Relaxed structures from a DFT study of WF6 adsorbed on W(110), with half a layer of O in threefold hollows (2×1)

They can include metastable forms and reference structures, such as a clean host or a free molecule. Learned potentials proposed many of the starting structures, and made any amorphous part.

A slab (F6O8W65), relaxed in r2SCAN+rVV10 with the first 32 atoms held:
79
Lattice="10.9511 0 0 -3.6504 10.3248 0 0 0 29" pbc="T T F"
W 0.913 1.291 5
W 3.65 1.291 5
W 6.388 1.291 5
W 9.126 1.291 5
W 0 3.872 5
W 2.738 3.872 5
W 5.476 3.872 5
W 8.213 3.872 5
W -0.913 6.453 5
W 1.825 6.453 5
W 4.563 6.453 5
W 7.301 6.453 5
W -1.825 9.034 5
W 0.913 9.034 5
W 3.65 9.034 5
W 6.388 9.034 5
W 0 0 7.235
W 2.738 0 7.235
W 5.476 0 7.235
W 8.213 0 7.235
W -0.913 2.581 7.235
W 1.825 2.581 7.235
W 4.563 2.581 7.235
W 7.301 2.581 7.235
W -1.825 5.162 7.235
W 0.913 5.162 7.235
W 3.65 5.162 7.235
W 6.388 5.162 7.235
W -2.738 7.744 7.235
W 0 7.744 7.235
W 2.738 7.744 7.235
W 5.476 7.744 7.235
W 0.906 1.299 9.493
W 3.644 1.301 9.475
W 6.371 1.305 9.513
W 9.107 1.301 9.454
W -0.007 3.881 9.495
W 2.728 3.878 9.463
W 5.467 3.884 9.504
W 8.197 3.89 9.453
W -0.921 6.462 9.496
W 1.807 6.461 9.456
W 4.553 6.465 9.498
W 7.283 6.473 9.454
W -1.833 9.042 9.495
W 0.898 9.046 9.467
W 3.632 9.05 9.504
W 6.368 9.046 9.457
W 5.36 0.041 11.729
W 10.837 0.077 11.657
W 1.823 2.551 11.703
W 4.45 2.646 11.717
W 7.323 2.561 11.698
W 9.935 2.664 11.652
W 0.933 5.132 11.715
W 6.407 5.143 11.705
W 3.556 5.24 11.657
W 9.031 5.247 11.654
W 0.01 7.707 11.708
W 5.484 7.719 11.716
W 2.637 7.812 11.661
W 8.107 7.823 11.659
W -0.925 10.286 11.693
W 4.576 10.297 11.707
O 1.332 0.903 12.839
O 6.867 0.944 12.846
O 0.416 3.481 12.848
O 5.957 3.527 12.848
O -1.399 8.642 12.847
O -0.493 6.06 12.851
O 4.981 6.067 12.851
O 4.059 8.648 12.857
F 1.185 10.182 14.044
F 3.981 2.282 14.055
F 2.68 0.419 15.346
W 4.394 1.062 15.495
F 6.106 1.713 15.451
F 3.882 2.281 16.779
F 1.19 10.12 16.759

A slab (F6O8W65), relaxed in r2SCAN+rVV10 with the first 32 atoms held:
79
Lattice="10.9511 0 0 -3.6504 10.3248 0 0 0 29" pbc="T T F"
W 0.913 1.291 5
W 3.65 1.291 5
W 6.388 1.291 5
W 9.126 1.291 5
W 0 3.872 5
W 2.738 3.872 5
W 5.476 3.872 5
W 8.213 3.872 5
W -0.913 6.453 5
W 1.825 6.453 5
W 4.563 6.453 5
W 7.301 6.453 5
W -1.825 9.034 5
W 0.913 9.034 5
W 3.65 9.034 5
W 6.388 9.034 5
W 0 0 7.235
W 2.738 0 7.235
W 5.476 0 7.235
W 8.213 0 7.235
W -0.913 2.581 7.235
W 1.825 2.581 7.235
W 4.563 2.581 7.235
W 7.301 2.581 7.235
W -1.825 5.162 7.235
W 0.913 5.162 7.235
W 3.65 5.162 7.235
W 6.388 5.162 7.235
W -2.738 7.744 7.235
W 0 7.744 7.235
W 2.738 7.744 7.235
W 5.476 7.744 7.235
W 0.904 1.3 9.496
W 3.633 1.298 9.456
W 6.378 1.302 9.498
W 9.108 1.31 9.455
W -0.008 3.88 9.495
W 2.723 3.883 9.467
W 5.458 3.888 9.504
W 8.193 3.883 9.457
W -0.919 6.462 9.493
W 1.818 6.464 9.475
W 4.546 6.467 9.513
W 7.281 6.464 9.454
W -1.832 9.043 9.496
W 0.902 9.041 9.463
W 3.642 9.047 9.504
W 6.372 9.052 9.453
W 5.381 0.077 11.658
W 10.856 0.084 11.654
W 1.836 2.545 11.708
W 4.462 2.65 11.661
W 7.31 2.557 11.717
W 9.932 2.66 11.659
W 0.9 5.123 11.693
W 6.402 5.135 11.707
W 3.535 5.204 11.728
W 9.012 5.24 11.656
W -0.002 7.713 11.703
W 5.498 7.724 11.699
W 2.625 7.809 11.716
W 8.11 7.826 11.652
W -0.892 10.295 11.715
W 4.581 10.306 11.706
O 0.426 3.48 12.848
O -0.493 6.066 12.839
O 5.041 6.107 12.846
O -1.409 8.644 12.849
O 4.13 8.689 12.848
O 1.333 0.898 12.851
O 6.806 0.905 12.851
O 5.885 3.486 12.857
F 3.011 5.02 14.043
F 2.155 7.442 14.063
F 0.857 5.577 15.352
W 2.572 6.219 15.498
F 4.283 6.872 15.456
F 3.018 4.946 16.755
F 2.063 7.433 16.788

A slab (F6O8W65), relaxed in r2SCAN+rVV10 with the first 32 atoms held:
79
Lattice="10.9511 0 0 -3.6504 10.3248 0 0 0 29" pbc="T T F"
W 0.913 1.291 5
W 3.65 1.291 5
W 6.388 1.291 5
W 9.126 1.291 5
W 0 3.872 5
W 2.738 3.872 5
W 5.476 3.872 5
W 8.213 3.872 5
W -0.913 6.453 5
W 1.825 6.453 5
W 4.563 6.453 5
W 7.301 6.453 5
W -1.825 9.034 5
W 0.913 9.034 5
W 3.65 9.034 5
W 6.388 9.034 5
W 0 0 7.235
W 2.738 0 7.235
W 5.476 0 7.235
W 8.213 0 7.235
W -0.913 2.581 7.235
W 1.825 2.581 7.235
W 4.563 2.581 7.235
W 7.301 2.581 7.235
W -1.825 5.162 7.235
W 0.913 5.162 7.235
W 3.65 5.162 7.235
W 6.388 5.162 7.235
W -2.738 7.744 7.235
W 0 7.744 7.235
W 2.738 7.744 7.235
W 5.476 7.744 7.235
W 6.375 9.055 9.448
W 0.905 1.301 9.495
W 3.632 1.295 9.456
W 6.376 1.3 9.496
W 9.107 1.308 9.454
W -0.009 3.88 9.497
W 2.723 3.886 9.472
W 5.458 3.892 9.507
W 8.19 3.886 9.458
W -0.921 6.461 9.497
W 1.819 6.458 9.472
W 4.556 6.463 9.519
W 7.281 6.468 9.46
W -1.833 9.042 9.498
W 0.899 9.04 9.46
W 3.641 9.043 9.496
W 4.461 2.624 11.647
W 5.38 0.07 11.663
W 10.855 0.084 11.653
W 1.828 2.536 11.707
W 7.308 2.567 11.709
W 9.93 2.662 11.66
W 0.906 5.119 11.711
W 6.395 5.144 11.718
W 9.005 5.249 11.659
W 0.02 7.71 11.715
W 2.643 7.802 11.668
W 5.505 7.756 11.696
W 8.122 7.831 11.66
W -0.892 10.29 11.715
W 4.582 10.317 11.701
W 3.499 5.171 11.753
O 1.331 0.895 12.848
O 6.811 0.915 12.841
O 5.883 3.477 12.837
O -0.496 6.057 12.847
O 4.1 8.699 12.822
O 0.416 3.476 12.851
O -1.399 8.646 12.853
O 5.042 6.154 12.951
F 3.55 4.686 13.869
F 3.05 7.004 14.525
F 5.776 7.469 14.795
W 4.57 6.053 15.037
F 6.084 4.999 15.089
F 3.852 4.784 16.169
F 4.485 6.967 16.637

A slab (F6O8W65), relaxed in rev-vdW-DF2 with the first 32 atoms held:
79
Lattice="10.9873 0 0 -3.6624 10.3589 0 0 0 29.0957" pbc="T T F"
W 0.916 1.295 5.017
W 3.662 1.295 5.017
W 6.409 1.295 5.017
W 9.156 1.295 5.017
W 0 3.885 5.017
W 2.747 3.885 5.017
W 5.494 3.885 5.017
W 8.24 3.885 5.017
W -0.916 6.474 5.017
W 1.831 6.474 5.017
W 4.578 6.474 5.017
W 7.325 6.474 5.017
W -1.831 9.064 5.017
W 0.916 9.064 5.017
W 3.662 9.064 5.017
W 6.409 9.064 5.017
W 0 0 7.259
W 2.747 0 7.259
W 5.494 0 7.259
W 8.24 0 7.259
W -0.916 2.59 7.259
W 1.831 2.59 7.259
W 4.578 2.59 7.259
W 7.325 2.59 7.259
W -1.831 5.179 7.259
W 0.916 5.179 7.259
W 3.662 5.179 7.259
W 6.409 5.179 7.259
W -2.747 7.77 7.259
W 0 7.77 7.259
W 2.747 7.77 7.259
W 5.494 7.77 7.259
W 0.907 1.302 9.524
W 3.66 1.307 9.512
W 9.133 1.311 9.486
W -0.006 3.891 9.526
W 2.743 3.885 9.496
W 5.482 3.895 9.531
W 8.228 3.91 9.471
W -0.923 6.482 9.521
W 1.816 6.476 9.486
W 4.565 6.486 9.526
W 7.306 6.503 9.473
W -1.842 9.073 9.522
W 0.898 9.071 9.492
W 3.638 9.087 9.539
W 6.379 9.086 9.488
W 6.393 1.307 9.55
W 10.848 0.096 11.7
W 1.837 2.549 11.747
W 7.344 2.62 11.706
W 9.967 2.686 11.694
W 0.941 5.143 11.748
W 3.573 5.232 11.704
W 6.43 5.197 11.715
W 9.063 5.277 11.682
W -0.005 7.716 11.736
W 2.64 7.809 11.69
W 5.487 7.769 11.744
W 8.12 7.855 11.689
W -0.944 10.304 11.728
W 4.46 2.626 11.788
W 1.664 10.324 11.767
W 4.57 10.353 11.757
O 1.331 0.888 12.89
O 0.431 3.49 12.895
O 6.038 3.619 12.883
O -0.49 6.073 12.892
O 5.007 6.11 12.879
O -1.417 8.658 12.887
O 4.069 8.69 12.893
O 6.85 1.021 13.01
F 4.61 1.897 13.916
F 1.586 9.908 13.874
W 6.177 1.135 14.935
F 7.867 1.96 15.023
F 3.523 10.053 15.524
F 5.837 2.69 15.897
F 4.951 0.444 16.15

A slab (F6O8W65), relaxed in vdW-DF2 with the first 32 atoms held:
79
Lattice="11.2424 0 0 -3.7475 10.5994 0 0 0 29.7714" pbc="T T F"
W 0.937 1.325 5.133
W 3.747 1.325 5.133
W 6.558 1.325 5.133
W 9.369 1.325 5.133
W 0 3.975 5.133
W 2.811 3.975 5.133
W 5.622 3.975 5.133
W 8.431 3.975 5.133
W -0.937 6.625 5.133
W 1.873 6.625 5.133
W 4.684 6.625 5.133
W 7.495 6.625 5.133
W -1.874 9.274 5.133
W 0.937 9.274 5.133
W 3.747 9.274 5.133
W 6.558 9.274 5.133
W 0 0 7.428
W 2.811 0 7.428
W 5.622 0 7.428
W 8.431 0 7.428
W -0.937 2.65 7.428
W 1.873 2.65 7.428
W 4.684 2.65 7.428
W 7.495 2.65 7.428
W -1.874 5.299 7.428
W 0.937 5.299 7.428
W 3.747 5.299 7.428
W 6.558 5.299 7.428
W -2.811 7.95 7.428
W 0 7.95 7.428
W 2.811 7.95 7.428
W 5.622 7.95 7.428
W 0.931 1.333 9.748
W 3.747 1.34 9.737
W 9.346 1.342 9.706
W 2.807 3.975 9.718
W 8.42 4.001 9.691
W -0.941 6.633 9.745
W 1.859 6.626 9.708
W 7.476 6.655 9.692
W -1.882 9.284 9.745
W 0.919 9.282 9.714
W 6.526 9.298 9.709
W 6.545 1.338 9.781
W -0.004 3.982 9.751
W 5.611 3.986 9.757
W 4.675 6.636 9.75
W 3.724 9.3 9.765
W 11.086 0.097 11.971
W 1.898 2.596 12.026
W 7.536 2.67 11.983
W 10.191 2.748 11.967
W 0.984 5.251 12.028
W 3.647 5.344 11.98
W 6.6 5.31 11.991
W 9.266 5.399 11.952
W 0.011 7.88 12.014
W 5.631 7.939 12.02
W 2.691 7.989 11.964
W 8.297 8.035 11.961
W -0.951 10.528 12.004
W 1.686 10.55 12.046
W 4.694 10.586 12.039
W 4.547 2.687 12.069
O 1.362 0.893 13.165
O 0.444 3.557 13.173
O 6.197 3.702 13.158
O -0.499 6.2 13.17
O 5.124 6.24 13.155
O -1.453 8.842 13.162
O 4.168 8.88 13.17
O 7.008 1.039 13.307
F 4.74 1.955 14.249
F 1.613 10.147 14.195
W 6.338 1.156 15.279
F 8.074 1.972 15.355
F 3.601 10.272 15.864
F 6.03 2.748 16.252
F 5.086 0.472 16.52
